Relaxed structures: Pnma SrNbO3(010) on Fm-3m VN(100)

1 cell of SrNbO3(010) on 4 of VN(100), with [001] along [011]; the film is strained by +2.1% and +2.0% in the plane and −1.1% along its normal. The learned potential PET-MAD placed the film on the substrate, for up to three pairs of terminations. DFT then relaxed up to 6 Å on each side of the interface, with the rest of the substrate held and the rest of the film rigid, and the same atoms of each slab alone.

The interface (24 N, 6 Nb, 18 O, 6 Sr and 24 V atoms), relaxed in r2SCAN+rVV10:
78
Lattice="5.7975 0 0 0 5.7975 0 0 0 35.84" pbc="T T F"
N 0.005 0.003 6.814
N 2.903 0.003 6.814
N 0.005 2.902 6.814
N 2.903 2.902 6.814
V 1.45 1.45 7.062
V 4.349 1.45 7.062
V 1.45 4.349 7.062
V 4.349 4.349 7.062
V 0.002 2.895 8.864
V 2.901 2.895 8.864
V 0.002 5.794 8.864
V 2.901 5.794 8.864
N 1.453 1.447 8.975
N 4.352 1.447 8.975
N 1.453 4.346 8.975
N 4.352 4.346 8.975
N 0 0 11.009
N 2.899 0 11.009
V 1.449 1.449 11.009
V 4.348 1.449 11.009
N 0 2.899 11.009
N 2.899 2.899 11.009
V 1.449 4.348 11.009
V 4.348 4.348 11.009
V 3.058 0.021 13.019
V 5.649 0.033 13.032
N 1.447 1.386 13.028
N 4.345 1.566 12.998
V 0.145 2.931 13.033
V 2.741 2.919 13.022
N 4.35 4.289 13.039
N 1.452 4.463 12.995
V 4.35 1.296 14.96
V 1.451 4.193 14.953
V 1.456 1.524 15.139
N 2.954 2.873 15.071
N 5.74 2.871 15.055
N 0.055 5.765 15.051
N 2.847 5.769 15.063
V 4.342 4.411 15.178
N 4.353 1.498 16.983
V 0.112 2.892 17.045
N 1.446 4.403 16.98
V 5.664 5.759 17.033
V 2.972 0.009 17.075
N 1.453 1.403 17.126
V 2.836 2.925 17.089
N 4.34 4.284 17.177
Nb 4.345 1.385 19.081
Nb 1.446 4.283 19.08
O 0.002 2.838 19.181
O 5.792 5.742 19.164
O 2.895 2.837 19.274
O 2.894 5.74 19.261
Sr 1.42 1.383 20.928
Sr 4.372 4.292 20.927
O 4.503 1.383 21.132
O 1.286 4.323 21.133
O 2.934 2.888 22.974
O 2.858 5.785 23.007
Nb 4.331 1.394 23.095
Nb 1.46 4.29 23.095
O 0.036 2.812 23.255
O 5.755 5.711 23.284
Sr 1.435 1.34 25.023
Sr 4.349 4.239 25.019
O 4.095 1.468 25.1
O 1.698 4.311 25.101
O 0.054 2.81 26.908
O 5.736 5.713 26.865
Nb 4.324 1.437 27.098
Nb 1.464 4.331 27.102
O 2.823 0.047 27.234
O 2.965 2.943 27.274
Sr 1.311 1.52 28.801
Sr 4.476 4.468 28.804
O 4.667 1.27 29.038
O 1.122 4.257 29.041

The strained slab of Pnma SrNbO3(010) alone (6 Nb, 18 O and 6 Sr atoms), relaxed in r2SCAN+rVV10:
30
Lattice="5.7975 0 0 0 5.7975 0 0 0 23.04" pbc="T T F"
O 5.758 5.597 6.542
Nb 4.331 1.249 6.644
O 5.755 2.699 6.558
Nb 1.385 4.153 6.644
O 2.86 2.699 6.687
O 2.856 5.598 6.677
Sr 1.421 1.256 8.37
Sr 4.294 4.153 8.369
O 4.453 1.222 8.544
O 1.265 4.151 8.545
O 2.913 2.741 10.389
O 2.807 5.639 10.42
Nb 4.301 1.236 10.526
Nb 1.419 4.133 10.527
O 0.012 2.637 10.663
O 5.708 5.536 10.687
Sr 1.4 1.175 12.455
O 4.06 1.303 12.533
O 1.663 4.146 12.533
Sr 4.314 4.075 12.452
O 0.019 2.645 14.341
O 5.701 5.549 14.298
Nb 4.289 1.272 14.531
Nb 1.429 4.166 14.535
O 2.93 2.779 14.706
O 2.788 5.68 14.667
Sr 1.276 1.356 16.234
Sr 4.441 4.303 16.237
O 4.632 1.106 16.471
O 1.087 4.092 16.474
